Relaxed structures from a DFT study of P at the Σ13 (31-40)[0001] symmetric tilt grain boundary in hcp Ru

They can include metastable forms and reference structures, such as a clean host or a free molecule. Learned potentials proposed many of the starting structures, and made any amorphous part.

A periodic cell (1 P and 143 Ru atoms), relaxed in r2SCAN with the first 24 atoms held:
144
Lattice="8.5247 0 0 4.2623 9.7498 0 0 0 23.9904" pbc="T T T"
Ru 3.197 2.252 0.565
Ru 7.459 2.252 0.565
Ru 5.328 8.077 0.669
Ru 9.591 8.077 0.669
Ru 7.459 9.561 0.87
Ru 11.722 9.561 0.87
Ru 5.328 5.434 0.982
Ru 9.591 5.434 0.982
Ru 3.197 6.902 1.822
Ru 7.459 6.902 1.822
Ru 5.328 2.799 1.96
Ru 9.591 2.799 1.96
Ru 5.328 7.674 22.031
Ru 9.591 7.674 22.031
Ru 3.197 2.027 22.169
Ru 7.459 2.027 22.169
Ru 1.066 0.559 23.008
Ru 5.328 0.559 23.008
Ru 3.197 4.686 23.12
Ru 7.459 4.686 23.12
Ru 5.328 3.202 23.321
Ru 9.591 3.202 23.321
Ru 3.197 7.127 23.426
Ru 7.459 7.127 23.426
Ru 3.196 4.309 2.229
Ru 7.46 4.309 2.229
Ru 1.066 0.183 2.489
Ru 5.329 0.182 2.487
Ru 3.197 1.624 3.044
Ru 7.461 1.625 3.044
Ru 5.329 7.269 3.241
Ru 9.591 7.269 3.244
Ru 7.461 8.779 3.586
Ru 11.722 8.78 3.586
Ru 5.329 4.666 3.757
Ru 9.592 4.666 3.762
Ru 3.197 6.131 4.329
Ru 7.461 6.13 4.329
Ru 1.067 2.025 4.543
Ru 5.329 2.026 4.54
Ru 3.194 3.531 4.874
Ru 7.463 3.531 4.873
Ru 5.329 9.166 5.089
Ru 9.592 9.168 5.089
Ru 3.194 0.896 5.638
Ru 7.463 0.896 5.637
Ru 5.329 6.527 5.832
Ru 9.591 6.52 5.838
Ru 7.461 8.034 6.187
Ru 11.723 8.034 6.187
Ru 5.329 3.914 6.379
Ru 9.592 3.905 6.414
Ru 3.198 5.388 6.933
Ru 7.46 5.389 6.933
Ru 5.329 1.283 7.147
Ru 1.067 1.278 7.165
Ru 3.193 2.787 7.483
Ru 7.465 2.786 7.483
Ru 5.33 8.43 7.686
Ru 9.592 8.434 7.685
Ru 3.197 0.142 8.256
Ru 7.461 0.142 8.256
Ru 5.329 5.771 8.433
Ru 9.592 5.755 8.445
Ru 3.196 7.284 8.77
Ru 7.463 7.284 8.769
Ru 5.33 3.195 8.959
Ru 9.591 3.197 9.031
Ru 3.194 4.633 9.548
Ru 7.466 4.633 9.548
Ru 1.068 0.446 9.807
Ru 5.33 0.496 9.787
Ru 3.21 2.017 10.068
Ru 7.449 2.016 10.067
Ru 9.592 7.639 10.174
Ru 5.33 7.651 10.179
Ru 7.513 9.11 11.062
Ru 11.67 9.11 11.063
Ru 5.331 5.037 11.178
P 1.066 2.288 11.346
Ru 9.592 4.832 11.325
Ru 3.174 6.49 11.339
Ru 7.485 6.491 11.338
Ru 5.329 2.603 11.404
Ru 9.592 7.524 12.545
Ru 3.227 1.707 12.627
Ru 7.433 1.708 12.627
Ru 5.33 7.474 12.55
Ru 1.067 0.17 12.86
Ru 5.33 0.228 12.869
Ru 3.252 4.392 13.027
Ru 7.408 4.393 13.027
Ru 9.593 2.963 13.59
Ru 5.329 2.886 13.803
Ru 3.193 6.997 13.956
Ru 7.466 6.997 13.956
Ru 5.329 5.481 14.243
Ru 9.591 5.476 14.194
Ru 7.456 9.594 14.471
Ru 11.727 9.594 14.472
Ru 5.33 8.15 15.02
Ru 9.592 8.153 15.036
Ru 3.18 2.499 15.18
Ru 7.479 2.5 15.18
Ru 1.067 0.999 15.511
Ru 5.329 1.002 15.555
Ru 3.192 5.093 15.733
Ru 7.466 5.093 15.734
Ru 5.329 3.614 16.301
Ru 9.592 3.612 16.258
Ru 7.461 7.73 16.518
Ru 11.722 7.73 16.518
Ru 5.328 6.218 16.853
Ru 9.591 6.223 16.853
Ru 3.189 0.595 17.048
Ru 7.468 0.596 17.049
Ru 5.329 8.857 17.599
Ru 9.591 8.853 17.607
Ru 3.194 3.215 17.791
Ru 7.465 3.214 17.791
Ru 1.067 1.713 18.15
Ru 5.329 1.708 18.158
Ru 3.198 5.825 18.364
Ru 7.46 5.825 18.364
Ru 5.33 4.337 18.902
Ru 9.591 4.335 18.889
Ru 7.459 8.452 19.121
Ru 11.723 8.452 19.121
Ru 9.591 6.95 19.452
Ru 5.328 6.954 19.455
Ru 3.196 1.298 19.656
Ru 7.462 1.298 19.656
Ru 5.329 9.573 20.241
Ru 9.591 9.574 20.244
Ru 3.197 3.929 20.4
Ru 7.462 3.929 20.401
Ru 1.066 2.428 20.744
Ru 5.329 2.428 20.747
Ru 3.196 6.526 20.942
Ru 7.461 6.526 20.942
Ru 5.329 5.072 21.503
Ru 9.591 5.072 21.502
Ru 7.46 9.193 21.771
Ru 11.722 9.193 21.772

A periodic cell (1 P and 143 Ru atoms), relaxed in r2SCAN with the first 24 atoms held:
144
Lattice="8.5247 0 0 4.2623 9.7498 0 0 0 23.9904" pbc="T T T"
Ru 3.197 2.252 0.565
Ru 7.459 2.252 0.565
Ru 5.328 8.077 0.669
Ru 9.591 8.077 0.669
Ru 7.459 9.561 0.87
Ru 11.722 9.561 0.87
Ru 5.328 5.434 0.982
Ru 9.591 5.434 0.982
Ru 3.197 6.902 1.822
Ru 7.459 6.902 1.822
Ru 5.328 2.799 1.96
Ru 9.591 2.799 1.96
Ru 5.328 7.674 22.031
Ru 9.591 7.674 22.031
Ru 3.197 2.027 22.169
Ru 7.459 2.027 22.169
Ru 1.066 0.559 23.008
Ru 5.328 0.559 23.008
Ru 3.197 4.686 23.12
Ru 7.459 4.686 23.12
Ru 5.328 3.202 23.321
Ru 9.591 3.202 23.321
Ru 3.197 7.127 23.426
Ru 7.459 7.127 23.426
Ru 3.198 4.308 2.225
Ru 7.459 4.308 2.225
Ru 1.066 0.185 2.486
Ru 5.328 0.186 2.485
Ru 3.198 1.632 3.045
Ru 7.459 1.632 3.045
Ru 5.328 7.271 3.243
Ru 9.591 7.27 3.242
Ru 7.46 8.783 3.583
Ru 11.722 8.783 3.583
Ru 5.329 4.669 3.756
Ru 9.591 4.67 3.752
Ru 3.197 6.131 4.33
Ru 7.46 6.132 4.33
Ru 1.066 2.035 4.545
Ru 5.329 2.031 4.546
Ru 3.196 3.541 4.875
Ru 7.461 3.541 4.875
Ru 5.329 9.169 5.084
Ru 9.591 9.163 5.09
Ru 3.197 0.893 5.638
Ru 7.46 0.893 5.638
Ru 5.329 6.533 5.836
Ru 9.591 6.535 5.834
Ru 7.461 8.035 6.175
Ru 11.722 8.035 6.176
Ru 5.329 3.936 6.384
Ru 9.592 3.943 6.399
Ru 3.192 5.416 6.947
Ru 7.465 5.416 6.946
Ru 1.066 1.279 7.135
Ru 5.329 1.282 7.144
Ru 3.201 2.789 7.467
Ru 7.457 2.789 7.468
Ru 5.329 8.438 7.684
Ru 9.591 8.458 7.668
Ru 3.19 0.151 8.216
Ru 7.468 0.151 8.217
Ru 5.33 5.773 8.444
Ru 9.592 5.75 8.471
Ru 7.479 7.321 8.828
Ru 11.704 7.321 8.829
Ru 5.329 3.156 8.959
Ru 9.591 3.169 8.966
Ru 3.217 4.59 9.522
Ru 7.442 4.591 9.522
Ru 1.069 0.476 9.816
Ru 5.33 0.347 9.862
Ru 3.2 1.961 10.04
Ru 7.46 1.961 10.04
P 9.592 7.702 10.03
Ru 5.329 7.692 10.183
Ru 9.592 5.004 11.104
Ru 5.33 4.989 11.179
Ru 3.263 6.469 11.3
Ru 7.397 6.469 11.299
Ru 5.33 2.561 11.404
Ru 9.592 2.604 11.415
Ru 11.822 9.093 11.445
Ru 7.358 9.093 11.452
Ru 9.591 7.491 12.335
Ru 5.331 7.467 12.55
Ru 3.198 1.753 12.675
Ru 7.461 1.753 12.676
Ru 1.066 0.287 12.896
Ru 5.329 0.265 12.877
Ru 3.199 4.369 13.026
Ru 7.457 4.368 13.025
Ru 5.328 2.891 13.808
Ru 9.591 2.888 13.819
Ru 3.186 6.999 13.898
Ru 7.473 6.998 13.899
Ru 5.329 5.488 14.217
Ru 9.591 5.503 14.156
Ru 7.464 9.599 14.419
Ru 11.718 9.598 14.42
Ru 5.329 8.137 15.004
Ru 9.591 8.131 14.952
Ru 3.199 2.484 15.235
Ru 7.458 2.485 15.235
Ru 1.066 0.977 15.563
Ru 5.329 0.973 15.554
Ru 3.187 5.106 15.719
Ru 7.47 5.105 15.719
Ru 5.328 3.625 16.308
Ru 9.591 3.625 16.306
Ru 7.465 7.726 16.49
Ru 11.718 7.726 16.491
Ru 5.328 6.225 16.84
Ru 9.59 6.23 16.834
Ru 3.199 0.58 17.068
Ru 7.457 0.58 17.067
Ru 5.329 8.846 17.602
Ru 9.591 8.844 17.588
Ru 3.198 3.213 17.806
Ru 7.46 3.213 17.806
Ru 1.066 1.708 18.165
Ru 5.328 1.705 18.165
Ru 3.196 5.827 18.354
Ru 7.461 5.827 18.354
Ru 5.329 4.337 18.909
Ru 9.591 4.337 18.907
Ru 7.461 8.445 19.113
Ru 11.721 8.444 19.113
Ru 5.329 6.948 19.449
Ru 9.59 6.947 19.445
Ru 3.197 1.294 19.658
Ru 7.459 1.294 19.658
Ru 5.329 9.57 20.239
Ru 9.591 9.569 20.236
Ru 3.198 3.932 20.412
Ru 7.46 3.932 20.412
Ru 1.066 2.426 20.75
Ru 5.328 2.425 20.749
Ru 3.196 6.526 20.941
Ru 7.46 6.526 20.941
Ru 5.328 5.075 21.506
Ru 9.591 5.075 21.505
Ru 7.46 9.191 21.769
Ru 11.722 9.191 21.769

A periodic cell (1 P and 144 Ru atoms), relaxed in r2SCAN with the first 24 atoms held:
145
Lattice="8.5247 0 0 4.2623 9.7498 0 0 0 23.9904" pbc="T T T"
Ru 3.197 2.252 0.565
Ru 7.459 2.252 0.565
Ru 5.328 8.077 0.669
Ru 9.591 8.077 0.669
Ru 7.459 9.561 0.87
Ru 11.722 9.561 0.87
Ru 5.328 5.434 0.982
Ru 9.591 5.434 0.982
Ru 3.197 6.902 1.822
Ru 7.459 6.902 1.822
Ru 5.328 2.799 1.96
Ru 9.591 2.799 1.96
Ru 5.328 7.674 22.031
Ru 9.591 7.674 22.031
Ru 3.197 2.027 22.169
Ru 7.459 2.027 22.169
Ru 1.066 0.559 23.008
Ru 5.328 0.559 23.008
Ru 3.197 4.686 23.12
Ru 7.459 4.686 23.12
Ru 5.328 3.202 23.321
Ru 9.591 3.202 23.321
Ru 3.197 7.127 23.426
Ru 7.459 7.127 23.426
Ru 3.197 4.318 2.204
Ru 7.46 4.319 2.203
Ru 1.068 0.203 2.469
Ru 5.328 0.203 2.469
Ru 3.199 1.65 3.031
Ru 7.461 1.651 3.027
Ru 5.329 7.305 3.225
Ru 9.591 7.305 3.226
Ru 7.461 8.809 3.564
Ru 11.723 8.81 3.559
Ru 5.329 4.705 3.727
Ru 9.593 4.705 3.727
Ru 3.199 6.174 4.307
Ru 7.461 6.177 4.31
Ru 1.07 2.08 4.506
Ru 5.327 2.08 4.507
Ru 3.199 3.581 4.844
Ru 7.461 3.583 4.836
Ru 5.331 9.215 5.058
Ru 9.593 9.215 5.06
Ru 3.199 0.952 5.594
Ru 7.462 0.962 5.577
Ru 5.33 6.587 5.8
Ru 9.593 6.588 5.799
Ru 7.463 8.091 6.162
Ru 11.725 8.09 6.154
Ru 5.331 3.981 6.354
Ru 9.593 3.981 6.353
Ru 3.198 5.47 6.894
Ru 7.463 5.474 6.9
Ru 1.078 1.361 7.09
Ru 5.321 1.36 7.093
Ru 3.201 2.859 7.441
Ru 7.461 2.859 7.428
Ru 5.332 8.501 7.651
Ru 9.596 8.498 7.653
Ru 7.458 0.257 8.128
Ru 3.203 0.226 8.205
Ru 5.328 5.882 8.395
Ru 9.598 5.883 8.403
Ru 11.726 7.386 8.745
Ru 7.468 7.375 8.757
Ru 5.328 3.277 8.924
Ru 9.594 3.274 8.918
Ru 3.201 4.718 9.457
Ru 7.461 4.728 9.467
Ru 1.102 0.627 9.678
Ru 5.312 0.616 9.689
Ru 3.198 2.131 10.017
Ru 7.455 2.133 9.973
Ru 5.354 7.765 10.18
Ru 9.575 7.767 10.203
Ru 11.772 9.38 10.694
Ru 7.458 9.237 10.951
Ru 5.323 5.06 11.071
Ru 9.601 5.068 11.058
Ru 7.44 6.542 11.305
Ru 3.219 6.557 11.29
Ru 5.314 2.636 11.428
Ru 9.58 2.646 11.423
Ru 3.15 1.627 12.646
Ru 7.447 1.684 12.638
Ru 9.54 7.237 12.618
Ru 5.387 7.362 12.605
P 11.502 8.539 12.658
Ru 1.02 0.118 12.805
Ru 5.286 0.14 12.815
Ru 3.195 4.258 12.997
Ru 7.463 4.251 13.005
Ru 5.327 2.772 13.824
Ru 9.58 2.777 13.829
Ru 3.224 6.777 14.045
Ru 7.443 6.856 14.008
Ru 5.334 5.334 14.285
Ru 9.587 5.325 14.309
Ru 7.456 9.499 14.477
Ru 11.733 9.582 14.607
Ru 9.568 8.049 15.036
Ru 5.344 8.056 15.055
Ru 3.194 2.401 15.236
Ru 7.455 2.394 15.259
Ru 1.075 0.901 15.61
Ru 5.311 0.897 15.606
Ru 3.198 4.964 15.841
Ru 7.453 5.002 15.803
Ru 5.332 3.526 16.337
Ru 9.583 3.524 16.345
Ru 7.46 7.653 16.539
Ru 11.72 7.656 16.551
Ru 5.325 6.146 16.89
Ru 9.593 6.141 16.887
Ru 3.195 0.507 17.096
Ru 7.454 0.526 17.152
Ru 5.326 8.783 17.641
Ru 9.591 8.783 17.639
Ru 3.196 3.146 17.833
Ru 7.457 3.149 17.84
Ru 1.07 1.643 18.2
Ru 5.32 1.644 18.198
Ru 3.196 5.766 18.398
Ru 7.46 5.77 18.39
Ru 5.33 4.288 18.926
Ru 9.588 4.288 18.927
Ru 7.459 8.402 19.144
Ru 11.721 8.401 19.152
Ru 5.327 6.897 19.478
Ru 9.59 6.897 19.48
Ru 3.196 1.245 19.688
Ru 7.459 1.252 19.695
Ru 5.327 9.54 20.257
Ru 9.59 9.539 20.257
Ru 3.197 3.904 20.423
Ru 7.459 3.907 20.427
Ru 1.067 2.392 20.768
Ru 5.326 2.392 20.767
Ru 3.197 6.49 20.97
Ru 7.458 6.494 20.966
Ru 5.327 5.058 21.518
Ru 9.59 5.058 21.519
Ru 7.46 9.185 21.782
Ru 11.721 9.185 21.787

A periodic cell (1 P and 143 Ru atoms), relaxed in r2SCAN with the first 24 atoms held:
144
Lattice="8.5247 0 0 4.2623 9.7498 0 0 0 23.9904" pbc="T T T"
Ru 3.197 2.252 0.565
Ru 7.459 2.252 0.565
Ru 5.328 8.077 0.669
Ru 9.591 8.077 0.669
Ru 7.459 9.561 0.87
Ru 11.722 9.561 0.87
Ru 5.328 5.434 0.982
Ru 9.591 5.434 0.982
Ru 3.197 6.902 1.822
Ru 7.459 6.902 1.822
Ru 5.328 2.799 1.96
Ru 9.591 2.799 1.96
Ru 5.328 7.674 22.031
Ru 9.591 7.674 22.031
Ru 3.197 2.027 22.169
Ru 7.459 2.027 22.169
Ru 1.066 0.559 23.008
Ru 5.328 0.559 23.008
Ru 3.197 4.686 23.12
Ru 7.459 4.686 23.12
Ru 5.328 3.202 23.321
Ru 9.591 3.202 23.321
Ru 3.197 7.127 23.426
Ru 7.459 7.127 23.426
Ru 3.198 4.311 2.215
Ru 7.458 4.312 2.215
Ru 1.066 0.186 2.483
Ru 5.329 0.187 2.482
Ru 3.198 1.629 3.038
Ru 7.46 1.629 3.038
Ru 5.328 7.273 3.237
Ru 9.591 7.275 3.238
Ru 7.46 8.785 3.577
Ru 11.723 8.785 3.577
Ru 5.329 4.673 3.746
Ru 9.591 4.675 3.736
Ru 3.2 6.139 4.324
Ru 7.458 6.139 4.324
Ru 1.066 2.032 4.527
Ru 5.328 2.036 4.529
Ru 3.197 3.541 4.859
Ru 7.461 3.541 4.859
Ru 5.329 9.172 5.073
Ru 9.592 9.173 5.074
Ru 3.199 0.9 5.617
Ru 7.458 0.9 5.617
Ru 5.328 6.542 5.826
Ru 9.592 6.545 5.812
Ru 7.457 8.045 6.181
Ru 11.726 8.045 6.181
Ru 5.33 3.931 6.37
Ru 9.592 3.939 6.369
Ru 3.203 5.414 6.921
Ru 7.454 5.415 6.921
Ru 1.067 1.293 7.12
Ru 5.329 1.291 7.133
Ru 3.2 2.792 7.444
Ru 7.458 2.791 7.443
Ru 9.592 8.441 7.673
Ru 5.329 8.453 7.696
Ru 3.195 0.162 8.259
Ru 7.463 0.163 8.258
Ru 5.329 5.792 8.432
Ru 9.592 5.797 8.407
Ru 3.21 7.313 8.767
Ru 7.45 7.312 8.766
Ru 9.591 3.149 8.875
Ru 5.329 3.188 8.943
Ru 3.201 4.624 9.544
Ru 7.457 4.626 9.542
Ru 5.331 0.549 9.785
Ru 1.067 0.552 9.835
Ru 3.199 2.034 10.032
Ru 7.46 2.035 10.033
Ru 5.331 7.67 10.179
Ru 9.592 7.747 10.162
P 9.592 5.219 10.792
Ru 7.455 9.187 11.042
Ru 11.73 9.186 11.041
Ru 5.331 5.111 11.211
Ru 5.329 2.639 11.412
Ru 9.594 2.935 11.386
Ru 3.112 6.509 11.356
Ru 7.548 6.509 11.356
Ru 3.173 1.735 12.648
Ru 7.486 1.736 12.647
Ru 5.33 7.506 12.555
Ru 9.592 7.574 12.576
Ru 1.066 0.254 12.801
Ru 5.329 0.272 12.844
Ru 3.207 4.335 13.021
Ru 7.451 4.337 13.022
Ru 5.329 2.884 13.814
Ru 9.592 2.9 13.818
Ru 3.193 6.982 13.964
Ru 7.466 6.982 13.964
Ru 5.329 5.484 14.221
Ru 9.592 5.487 14.3
Ru 7.456 9.593 14.452
Ru 11.727 9.593 14.451
Ru 5.33 8.143 15.027
Ru 9.592 8.141 15.053
Ru 3.196 2.48 15.236
Ru 7.462 2.481 15.236
Ru 1.066 0.983 15.561
Ru 5.329 0.986 15.563
Ru 3.21 5.089 15.751
Ru 7.448 5.089 15.751
Ru 5.329 3.612 16.32
Ru 9.592 3.616 16.316
Ru 7.455 7.724 16.529
Ru 11.728 7.724 16.529
Ru 5.328 6.22 16.862
Ru 9.591 6.219 16.857
Ru 3.198 0.577 17.067
Ru 7.459 0.578 17.067
Ru 5.329 8.845 17.618
Ru 9.591 8.843 17.625
Ru 3.197 3.207 17.817
Ru 7.461 3.207 17.817
Ru 1.066 1.698 18.171
Ru 5.329 1.701 18.171
Ru 3.199 5.819 18.372
Ru 7.46 5.819 18.371
Ru 5.33 4.331 18.918
Ru 9.592 4.331 18.918
Ru 7.46 8.444 19.133
Ru 11.723 8.444 19.133
Ru 5.329 6.943 19.463
Ru 9.591 6.944 19.464
Ru 3.197 1.291 19.667
Ru 7.46 1.291 19.667
Ru 5.329 9.569 20.25
Ru 9.591 9.569 20.251
Ru 3.197 3.928 20.416
Ru 7.461 3.928 20.416
Ru 1.066 2.423 20.754
Ru 5.329 2.423 20.754
Ru 3.198 6.52 20.95
Ru 7.46 6.52 20.95
Ru 5.329 5.072 21.51
Ru 9.591 5.073 21.512
Ru 7.46 9.191 21.777
Ru 11.722 9.191 21.777

A periodic cell (1 P and 144 Ru atoms), relaxed in r2SCAN with the first 24 atoms held:
145
Lattice="8.5247 0 0 4.2623 9.7498 0 0 0 23.9904" pbc="T T T"
Ru 3.197 2.252 0.565
Ru 7.459 2.252 0.565
Ru 5.328 8.077 0.669
Ru 9.591 8.077 0.669
Ru 7.459 9.561 0.87
Ru 11.722 9.561 0.87
Ru 5.328 5.434 0.982
Ru 9.591 5.434 0.982
Ru 3.197 6.902 1.822
Ru 7.459 6.902 1.822
Ru 5.328 2.799 1.96
Ru 9.591 2.799 1.96
Ru 5.328 7.674 22.031
Ru 9.591 7.674 22.031
Ru 3.197 2.027 22.169
Ru 7.459 2.027 22.169
Ru 1.066 0.559 23.008
Ru 5.328 0.559 23.008
Ru 3.197 4.686 23.12
Ru 7.459 4.686 23.12
Ru 5.328 3.202 23.321
Ru 9.591 3.202 23.321
Ru 3.197 7.127 23.426
Ru 7.459 7.127 23.426
Ru 3.201 4.315 2.204
Ru 7.464 4.313 2.208
Ru 1.071 0.193 2.47
Ru 5.337 0.194 2.468
Ru 3.204 1.641 3.02
Ru 7.468 1.633 3.027
Ru 5.334 7.286 3.224
Ru 9.596 7.285 3.224
Ru 7.468 8.796 3.557
Ru 11.73 8.793 3.569
Ru 5.335 4.688 3.731
Ru 9.601 4.688 3.732
Ru 7.47 6.149 4.297
Ru 3.208 6.155 4.309
Ru 1.072 2.055 4.505
Ru 5.347 2.057 4.501
Ru 3.21 3.56 4.842
Ru 7.472 3.558 4.85
Ru 5.341 9.188 5.059
Ru 9.605 9.19 5.057
Ru 3.216 0.941 5.537
Ru 7.477 0.922 5.59
Ru 5.345 6.554 5.797
Ru 9.602 6.553 5.796
Ru 7.476 8.062 6.148
Ru 11.738 8.053 6.163
Ru 5.341 3.943 6.36
Ru 9.612 3.943 6.358
Ru 3.216 5.438 6.894
Ru 7.476 5.402 6.873
Ru 1.071 1.323 7.08
Ru 5.369 1.319 7.079
Ru 3.216 2.813 7.436
Ru 7.482 2.815 7.447
Ru 5.32 8.452 7.655
Ru 9.64 8.463 7.652
Ru 3.201 0.248 8.032
Ru 7.515 0.191 8.217
Ru 5.342 5.82 8.397
Ru 9.614 5.818 8.39
Ru 7.477 7.28 8.688
Ru 3.223 7.324 8.771
Ru 5.346 3.213 8.938
Ru 9.613 3.223 8.941
Ru 7.479 4.654 9.447
Ru 3.218 4.653 9.472
Ru 5.416 0.574 9.701
Ru 1.09 0.524 9.78
Ru 3.219 2.083 10.036
Ru 7.514 2.078 10.041
P 7.706 9.155 10.047
Ru 5.37 7.702 10.22
Ru 9.637 7.691 10.187
Ru 11.755 9.176 11.006
Ru 5.307 4.988 11.091
Ru 9.606 5.01 11.103
Ru 7.449 6.382 11.345
Ru 3.199 6.505 11.334
Ru 5.334 2.587 11.427
Ru 9.626 2.599 11.438
Ru 7.259 8.813 12.118
Ru 5.274 7.315 12.615
Ru 9.576 7.376 12.598
Ru 3.195 1.671 12.714
Ru 7.438 1.675 12.678
Ru 0.967 0.198 13.03
Ru 5.355 0.161 12.96
Ru 3.163 4.333 13.039
Ru 7.441 4.301 13.042
Ru 5.316 2.837 13.835
Ru 9.559 2.835 13.842
Ru 3.168 6.922 14.005
Ru 7.444 6.91 13.984
Ru 5.314 5.396 14.3
Ru 9.566 5.414 14.286
Ru 11.688 9.547 14.549
Ru 7.442 9.601 14.565
Ru 9.555 8.095 15.05
Ru 5.309 8.1 15.051
Ru 3.18 2.442 15.261
Ru 7.44 2.443 15.262
Ru 1.041 0.944 15.624
Ru 5.314 0.942 15.612
Ru 3.175 5.047 15.79
Ru 7.444 5.03 15.814
Ru 5.307 3.568 16.35
Ru 9.58 3.57 16.349
Ru 11.703 7.685 16.547
Ru 7.44 7.686 16.551
Ru 5.315 6.174 16.888
Ru 9.572 6.176 16.891
Ru 7.441 0.543 17.113
Ru 3.181 0.554 17.145
Ru 5.316 8.813 17.641
Ru 9.573 8.812 17.64
Ru 3.184 3.179 17.844
Ru 7.447 3.18 17.839
Ru 1.05 1.677 18.212
Ru 5.319 1.674 18.208
Ru 3.185 5.795 18.396
Ru 7.447 5.797 18.398
Ru 5.318 4.313 18.931
Ru 9.581 4.314 18.932
Ru 7.449 8.424 19.149
Ru 11.712 8.425 19.149
Ru 5.317 6.922 19.481
Ru 9.581 6.922 19.48
Ru 3.189 1.274 19.697
Ru 7.45 1.27 19.694
Ru 5.322 9.558 20.263
Ru 9.582 9.557 20.261
Ru 3.191 3.921 20.431
Ru 7.453 3.92 20.429
Ru 1.061 2.411 20.77
Ru 5.325 2.411 20.77
Ru 3.191 6.507 20.964
Ru 7.453 6.505 20.966
Ru 5.323 5.068 21.523
Ru 9.585 5.068 21.522
Ru 7.456 9.188 21.788
Ru 11.718 9.189 21.785

A periodic cell (1 P and 143 Ru atoms), relaxed in r2SCAN with the first 24 atoms held:
144
Lattice="8.5247 0 0 4.2623 9.7498 0 0 0 23.9904" pbc="T T T"
Ru 3.197 2.252 0.565
Ru 7.459 2.252 0.565
Ru 5.328 8.077 0.669
Ru 9.591 8.077 0.669
Ru 7.459 9.561 0.87
Ru 11.722 9.561 0.87
Ru 5.328 5.434 0.982
Ru 9.591 5.434 0.982
Ru 3.197 6.902 1.822
Ru 7.459 6.902 1.822
Ru 5.328 2.799 1.96
Ru 9.591 2.799 1.96
Ru 5.328 7.674 22.031
Ru 9.591 7.674 22.031
Ru 3.197 2.027 22.169
Ru 7.459 2.027 22.169
Ru 1.066 0.559 23.008
Ru 5.328 0.559 23.008
Ru 3.197 4.686 23.12
Ru 7.459 4.686 23.12
Ru 5.328 3.202 23.321
Ru 9.591 3.202 23.321
Ru 3.197 7.127 23.426
Ru 7.459 7.127 23.426
Ru 3.197 4.312 2.223
Ru 7.459 4.311 2.221
Ru 1.064 0.189 2.487
Ru 5.33 0.19 2.486
Ru 3.197 1.638 3.045
Ru 7.46 1.636 3.045
Ru 5.329 7.283 3.24
Ru 9.591 7.283 3.24
Ru 7.46 8.792 3.577
Ru 11.722 8.79 3.588
Ru 5.328 4.678 3.749
Ru 9.591 4.679 3.749
Ru 3.198 6.149 4.327
Ru 7.46 6.147 4.328
Ru 1.067 2.045 4.539
Ru 5.328 2.046 4.539
Ru 3.197 3.549 4.867
Ru 7.46 3.547 4.867
Ru 5.33 9.182 5.082
Ru 9.591 9.182 5.082
Ru 3.197 0.918 5.629
Ru 7.46 0.916 5.64
Ru 5.329 6.553 5.827
Ru 9.591 6.552 5.827
Ru 7.46 8.058 6.178
Ru 11.723 8.05 6.202
Ru 5.33 3.945 6.378
Ru 9.591 3.945 6.378
Ru 3.198 5.443 6.938
Ru 7.46 5.419 6.924
Ru 1.069 1.314 7.146
Ru 5.326 1.314 7.145
Ru 3.198 2.831 7.494
Ru 7.46 2.818 7.472
Ru 5.322 8.466 7.678
Ru 9.597 8.467 7.678
Ru 7.46 0.172 8.241
Ru 3.198 0.179 8.264
Ru 5.345 5.81 8.43
Ru 9.576 5.81 8.43
Ru 7.461 7.327 8.733
Ru 11.723 7.328 8.834
Ru 5.335 3.215 8.962
Ru 9.585 3.215 8.962
Ru 3.198 4.675 9.475
Ru 7.461 4.635 9.566
Ru 1.057 0.524 9.808
Ru 5.339 0.525 9.808
Ru 3.198 2.04 10.042
Ru 7.461 2.023 10.048
Ru 5.413 7.703 10.164
Ru 9.509 7.703 10.163
Ru 7.461 9.194 11.051
Ru 5.218 5.146 11.172
Ru 9.704 5.146 11.173
Ru 7.46 6.522 11.33
Ru 11.723 9.011 11.344
Ru 5.332 2.644 11.421
Ru 9.589 2.644 11.421
P 3.198 6.459 11.371
Ru 5.378 7.486 12.552
Ru 9.543 7.486 12.552
Ru 3.198 1.691 12.659
Ru 7.461 1.688 12.656
Ru 1.075 0.233 12.853
Ru 5.321 0.235 12.851
Ru 7.459 4.318 12.929
Ru 3.199 4.31 13.033
Ru 5.336 2.853 13.815
Ru 9.585 2.854 13.815
Ru 3.198 6.963 13.857
Ru 7.461 6.979 13.956
Ru 5.334 5.449 14.197
Ru 9.585 5.449 14.196
Ru 11.723 9.578 14.423
Ru 7.46 9.571 14.471
Ru 5.315 8.118 15.019
Ru 9.607 8.118 15.019
Ru 3.197 2.47 15.221
Ru 7.46 2.469 15.228
Ru 1.062 0.958 15.562
Ru 5.333 0.958 15.562
Ru 3.198 5.091 15.713
Ru 7.46 5.079 15.729
Ru 5.33 3.607 16.308
Ru 9.59 3.607 16.308
Ru 7.46 7.707 16.519
Ru 11.723 7.702 16.498
Ru 5.326 6.204 16.846
Ru 9.594 6.204 16.846
Ru 3.197 0.565 17.063
Ru 7.46 0.566 17.068
Ru 5.328 8.83 17.609
Ru 9.592 8.831 17.609
Ru 3.198 3.197 17.806
Ru 7.46 3.195 17.807
Ru 1.067 1.691 18.165
Ru 5.328 1.691 18.165
Ru 3.198 5.81 18.357
Ru 7.46 5.805 18.358
Ru 5.328 4.322 18.909
Ru 9.593 4.322 18.909
Ru 7.46 8.434 19.125
Ru 11.723 8.432 19.115
Ru 5.33 6.933 19.452
Ru 9.59 6.933 19.452
Ru 3.197 1.285 19.662
Ru 7.46 1.284 19.662
Ru 5.328 9.562 20.242
Ru 9.593 9.562 20.241
Ru 3.198 3.923 20.41
Ru 7.46 3.923 20.412
Ru 1.066 2.418 20.751
Ru 5.329 2.418 20.75
Ru 3.197 6.518 20.944
Ru 7.46 6.519 20.945
Ru 5.328 5.07 21.505
Ru 9.591 5.07 21.506
Ru 7.46 9.189 21.772
Ru 11.722 9.188 21.775
